Relaxed crystal structures

Sr3CaH4Br4 (P4mm), relaxed in HSE06+D3:
{"group": "P4mm", "cell": {"a": 4.103, "c": 14.174}, "sites": [["Sr", "1a", 0, 0, 0], ["Sr", "1a", 0, 0, 0.4884], ["Sr", "1b", 0.5, 0.5, 0.6798], ["Ca", "1b", 0.5, 0.5, 0.179], ["H", "2c", 0.5, 0, 0.0939], ["H", "2c", 0.5, 0, 0.5843], ["Br", "1a", 0, 0, 0.2564], ["Br", "1a", 0, 0, 0.7627], ["Br", "1b", 0.5, 0.5, 0.406], ["Br", "1b", 0.5, 0.5, 0.9171]]}

BiTeBr (P3m1), relaxed in HSE06+D3:
{"group": "P3m1", "cell": {"a": 4.225, "c": 6.389}, "sites": [["Bi", "1a", 0, 0, 0], ["Te", "1b", "1/3", "2/3", 0.2704], ["Br", "1c", "2/3", "1/3", 0.7082]]}

SrBiTe2Br (P3m1), relaxed in HSE06+D3:
{"group": "P3m1", "cell": {"a": 4.427, "c": 10.123}, "sites": [["Br", "1a", 0, 0, 0], ["Sr", "1b", "1/3", "2/3", 0.1524], ["Te", "1c", "2/3", "1/3", 0.3529], ["Bi", "1a", 0, 0, 0.5483], ["Te", "1b", "1/3", "2/3", 0.7093]]}

Sr2Pb2TeBr6 (Imm2), relaxed in HSE06+D3:
{"group": "Imm2", "cell": {"a": 4.452, "b": 15.388, "c": 9.729}, "sites": [["Te", "2a", 0, 0, 0], ["Pb", "2b", 0, 0.5, 0.7062], ["Pb", "2a", 0, 0, 0.6846], ["Sr", "4d", 0, 0.2341, 0.9408], ["Br", "4d", 0, 0.1219, 0.4186], ["Br", "4d", 0, 0.3642, 0.24], ["Br", "4d", 0, 0.3087, 0.6426]]}

Sr4Pb4TeBr14 (Imm2), relaxed in HSE06+D3:
{"group": "Imm2", "cell": {"a": 4.57, "b": 31.286, "c": 9.601}, "sites": [["Te", "2a", 0, 0, 0], ["Pb", "2b", 0, 0.5, 0.7022], ["Pb", "2a", 0, 0, 0.6826], ["Pb", "4d", 0, 0.2571, 0.6532], ["Sr", "4d", 0, 0.117, 0.9418], ["Sr", "4d", 0, 0.3736, 0.9461], ["Br", "4d", 0, 0.0591, 0.4143], ["Br", "4d", 0, 0.4335, 0.2355], ["Br", "4d", 0, 0.4063, 0.6379], ["Br", "4d", 0, 0.154, 0.6418], ["Br", "4d", 0, 0.314, 0.4099], ["Br", "4d", 0, 0.1772, 0.2346], ["Br", "4d", 0, 0.2732, -0.0177]]}

Sr5Pb3TeBr14 (Imm2), relaxed in HSE06+D3:
{"group": "Imm2", "cell": {"a": 4.583, "b": 31.205, "c": 9.627}, "sites": [["Te", "2a", 0, 0, 0], ["Pb", "2b", 0, 0.5, 0.6985], ["Sr", "2a", 0, 0, 0.6656], ["Pb", "4d", 0, 0.2577, 0.6524], ["Sr", "4d", 0, 0.1157, 0.9425], ["Sr", "4d", 0, 0.3729, 0.9477], ["Br", "4d", 0, 0.0592, 0.4148], ["Br", "4d", 0, 0.4344, 0.2329], ["Br", "4d", 0, 0.4058, 0.6399], ["Br", "4d", 0, 0.1542, 0.6427], ["Br", "4d", 0, 0.3149, 0.4107], ["Br", "4d", 0, 0.1772, 0.2364], ["Br", "4d", 0, 0.2726, 0.9822]]}

Sr3Pb5TeBr14 (Imm2), relaxed in HSE06+D3:
{"group": "Imm2", "cell": {"a": 4.586, "b": 31.19, "c": 9.615}, "sites": [["Te", "2a", 0, 0, 0], ["Pb", "2b", 0, 0.5, 0.6994], ["Sr", "2a", 0, 0, 0.6657], ["Pb", "4d", 0, 0.2599, 0.6531], ["Sr", "4d", 0, 0.1162, 0.9487], ["Pb", "4d", 0, 0.3743, 0.9618], ["Br", "4d", 0, 0.0587, 0.4147], ["Br", "4d", 0, 0.4345, 0.2323], ["Br", "4d", 0, 0.4058, 0.6423], ["Br", "4d", 0, 0.1532, 0.6448], ["Br", "4d", 0, 0.3148, 0.4065], ["Br", "4d", 0, 0.178, 0.2299], ["Br", "4d", 0, 0.274, 0.982]]}

Sr3Pb5TeBr14 (Imm2), relaxed in r2SCAN:
{"group": "Imm2", "cell": {"a": 4.71, "b": 31.464, "c": 9.902}, "sites": [["Te", "2a", 0, 0, 0], ["Pb", "2b", 0, 0.5, 0.6936], ["Sr", "2a", 0, 0, 0.6651], ["Pb", "4d", 0, 0.2581, 0.631], ["Pb", "4d", 0, 0.1171, 0.9604], ["Sr", "4d", 0, 0.3748, 0.9606], ["Br", "4d", 0, 0.0596, 0.4135], ["Br", "4d", 0, 0.4359, 0.2248], ["Br", "4d", 0, 0.4051, 0.6455], ["Br", "4d", 0, 0.1556, 0.6385], ["Br", "4d", 0, 0.3179, 0.4042], ["Br", "4d", 0, 0.1787, 0.215], ["Br", "4d", 0, 0.2728, 0.9623]]}

Sr5Sn3TeBr14 (Imm2), relaxed in r2SCAN:
{"group": "Imm2", "cell": {"a": 4.557, "b": 32.207, "c": 9.892}, "sites": [["Te", "2a", 0, 0, 0], ["Sn", "2b", 0, 0.5, 0.689], ["Sr", "2a", 0, 0, 0.6641], ["Sn", "4d", 0, 0.2625, 0.6381], ["Sr", "4d", 0, 0.113, 0.9419], ["Sr", "4d", 0, 0.3721, 0.9506], ["Br", "4d", 0, 0.06, 0.4237], ["Br", "4d", 0, 0.435, 0.2396], ["Br", "4d", 0, 0.4084, 0.6417], ["Br", "4d", 0, 0.1542, 0.6477], ["Br", "4d", 0, 0.3171, 0.4219], ["Br", "4d", 0, 0.1757, 0.2436], ["Br", "4d", 0, 0.2704, 0.9895]]}

Sr3Pb5TeBr14 (Cm), relaxed in HSE06+D3:
{"group": "Im", "cell": {"a": 31.745, "b": 4.571, "c": 9.522, "beta": 92.36}, "sites": [["Te", "2a", 0, 0, 0], ["Pb", "2a", 0.5031, 0, 0.7076], ["Pb", "2a", 0.0085, 0, 0.6741], ["Pb", "2a", 0.1344, 0, 0.9662], ["Pb", "2a", 0.9046, 0, 0.9332], ["Pb", "2a", 0.2638, 0, 0.6587], ["Sr", "2a", 0.7592, 0, 0.6976], ["Sr", "2a", 0.3762, 0, 0.9442], ["Sr", "2a", 0.6288, 0, 0.9536], ["Br", "2a", 0.0622, 0, 0.4086], ["Br", "2a", 0.945, 0, 0.407], ["Br", "2a", 0.4406, 0, 0.2271], ["Br", "2a", 0.5686, 0, 0.2308], ["Br", "2a", 0.4075, 0, 0.6325], ["Br", "2a", 0.5944, 0, 0.6382], ["Br", "2a", 0.1572, 0, 0.6521], ["Br", "2a", 0.8546, 0, 0.6395], ["Br", "2a", 0.3079, 0, 0.3924], ["Br", "2a", 0.6926, 0, 0.4321], ["Br", "2a", 0.1822, 0, 0.2439], ["Br", "2a", 0.8273, 0, 0.2351], ["Br", "2a", 0.2777, 0, 0.9924], ["Br", "2a", 0.7262, 0, 0.9979]]}

Sr3Pb5TeBr14 (Pm), relaxed in HSE06+D3:
{"group": "Pm", "cell": {"a": 16.389, "b": 4.437, "c": 9.685, "beta": 84.34}, "sites": [["Te", "1a", 0.318, 0, 0.085], ["Pb", "1a", 0.1431, 0, -0.0191], ["Pb", "1a", 0.4219, 0, 0.349], ["Pb", "1b", 0.3977, 0.5, 0.9049], ["Pb", "1b", 0.1331, 0.5, 0.5128], ["Pb", "1b", 0.8846, 0.5, 0.7635], ["Sr", "1a", 0.6631, 0, 0.078], ["Sr", "1a", 0.9103, 0, 0.2609], ["Sr", "1b", 0.6353, 0.5, 0.5943], ["Br", "1a", 0.1036, 0, 0.298], ["Br", "1a", 0.6067, 0, 0.3887], ["Br", "1a", 0.8525, 0, -0.031], ["Br", "1b", 0.4407, 0.5, 0.5461], ["Br", "1b", 0.9505, 0.5, 0.4563], ["Br", "1b", 0.2177, 0.5, 0.8034], ["Br", "1b", 0.7058, 0.5, 0.8717], ["Br", "1a", 0.0384, 0, 0.7096], ["Br", "1a", 0.5469, 0, 0.7897], ["Br", "1a", 0.2636, 0, 0.5141], ["Br", "1a", 0.786, 0, 0.5904], ["Br", "1b", 0.5219, 0.5, 0.1285], ["Br", "1b", 1.0076, 0.5, 0.0566], ["Br", "1b", 0.769, 0.5, 0.2468]]}

Sr3Pb5TeBr14 (P21/m), relaxed in HSE06+D3:
{"group": "P2_1/m", "cell": {"a": 31.059, "b": 4.603, "c": 9.534, "beta": 90.74}, "sites": [["Te", "2e", 0.8091, 0.25, 0.9413], ["Pb", "2e", 0.8119, 0.75, 0.1447], ["Pb", "2e", 0.8137, 0.25, 0.6224], ["Pb", "2e", 0.9354, 0.25, 0.8948], ["Pb", "2e", 0.6985, 0.25, 0.89], ["Pb", "2e", 0.5688, 0.75, 0.1], ["Sr", "2e", 0.9364, 0.75, 0.392], ["Sr", "2e", 0.6871, 0.75, 0.3911], ["Sr", "2e", 0.5608, 0.25, 0.613], ["Br", "2e", 0.8725, 0.25, 0.3447], ["Br", "2e", 0.8791, 0.75, 0.6739], ["Br", "2e", 0.9079, 0.75, 0.0749], ["Br", "2e", 0.9652, 0.25, 0.584], ["Br", "2e", 0.9946, 0.25, 0.1544], ["Br", "2e", 0.7547, 0.25, 0.3498], ["Br", "2e", 0.7495, 0.75, 0.6683], ["Br", "2e", 0.7183, 0.75, 0.0816], ["Br", "2e", 0.662, 0.25, 0.5862], ["Br", "2e", 0.6364, 0.25, 0.1689], ["Br", "2e", 0.6248, 0.75, 0.8473], ["Br", "2e", 0.5895, 0.75, 0.4247], ["Br", "2e", 0.5369, 0.25, 0.9271], ["Br", "2e", 0.5038, 0.25, 0.3341]]}

Sr6Pb2TeBr14 (Cm), relaxed in HSE06+D3:
{"group": "Im", "cell": {"a": 31.447, "b": 4.562, "c": 9.579, "beta": 92.1}, "sites": [["Te", "2a", 0, 0, 0], ["Pb", "2a", 0.5048, 0, 0.7036], ["Sr", "2a", 0.0093, 0, 0.6611], ["Sr", "2a", 0.1324, 0, 0.9513], ["Pb", "2a", 0.9022, 0, 0.9418], ["Sr", "2a", 0.2602, 0, 0.6909], ["Sr", "2a", 0.7628, 0, 0.7119], ["Sr", "2a", 0.3786, 0, 0.9489], ["Sr", "2a", 0.6344, 0, 0.9408], ["Br", "2a", 0.0655, 0, 0.4077], ["Br", "2a", 0.9481, 0, 0.4062], ["Br", "2a", 0.4454, 0, 0.2226], ["Br", "2a", 0.5724, 0, 0.2373], ["Br", "2a", 0.4086, 0, 0.6382], ["Br", "2a", 0.5972, 0, 0.6292], ["Br", "2a", 0.1584, 0, 0.6476], ["Br", "2a", 0.8588, 0, 0.6449], ["Br", "2a", 0.3119, 0, 0.4012], ["Br", "2a", 0.6973, 0, 0.4225], ["Br", "2a", 0.1846, 0, 0.2459], ["Br", "2a", 0.8279, 0, 0.2496], ["Br", "2a", 0.2812, 0, 1.0058], ["Br", "2a", 0.7304, 0, 1.0082]]}
